Relaxed structures: Fm-3m KF(100) on P4/nmm SnO(001)

1 cell of KF(100) on 1 of SnO(001), with [01-1] along [100]; the film is strained by +1.8% and +1.8% in the plane and −0.4% along its normal. The learned potential PET-MAD placed the film on the substrate, for up to three pairs of terminations. DFT then relaxed up to 6 Å on each side of the interface, with the rest of the substrate held and the rest of the film rigid, and the same atoms of each slab alone.

The interface (7 F, 7 K, 10 O and 10 Sn atoms), relaxed in r2SCAN+rVV10:
34
Lattice="3.7972 0 0 0 3.7972 0 0 0 56" pbc="T T F"
Sn 3.792 1.901 7.366
O 3.792 0.004 8.528
O 1.893 1.902 8.528
Sn 1.894 0.003 9.681
Sn 0 1.899 12.272
O 0 0 13.424
O 1.899 1.899 13.424
Sn 1.899 0 14.575
Sn 0 1.899 17.043
O 0 0 18.194
O 1.899 1.899 18.194
Sn 1.899 0 19.346
Sn 0 1.899 21.813
O 0 0 22.965
O 1.899 1.899 22.965
Sn 1.899 0 24.117
Sn 0.009 1.896 26.687
O 1.907 1.896 27.836
O 0.008 3.795 27.836
Sn 1.906 3.794 28.997
K 1.971 0.03 32.849
F 0.073 1.929 32.841
F 1.972 0.033 35.454
K 0.073 1.931 35.466
K 1.983 0.031 38.092
F 0.085 1.93 38.092
F 1.983 0.031 40.72
K 0.085 1.93 40.72
K 1.983 0.031 43.348
F 0.085 1.93 43.348
F 1.983 0.035 45.99
K 0.094 1.938 45.978
K 1.983 0.031 48.608
F 0.084 1.928 48.587

The strained slab of Fm-3m KF(100) alone (7 F and 7 K atoms), relaxed in r2SCAN+rVV10:
14
Lattice="3.7972 0 0 0 3.7972 0 0 0 28.8" pbc="T T F"
K 1.988 0.031 6.512
F 0.09 1.929 6.53
F 1.988 0.031 9.136
K 0.09 1.93 9.145
K 1.989 0.031 11.772
F 0.09 1.929 11.772
F 1.989 0.031 14.4
K 0.09 1.929 14.4
K 1.989 0.031 17.028
F 0.09 1.929 17.028
F 1.989 0.034 19.671
K 0.1 1.937 19.658
K 1.989 0.03 22.288
F 0.09 1.927 22.267
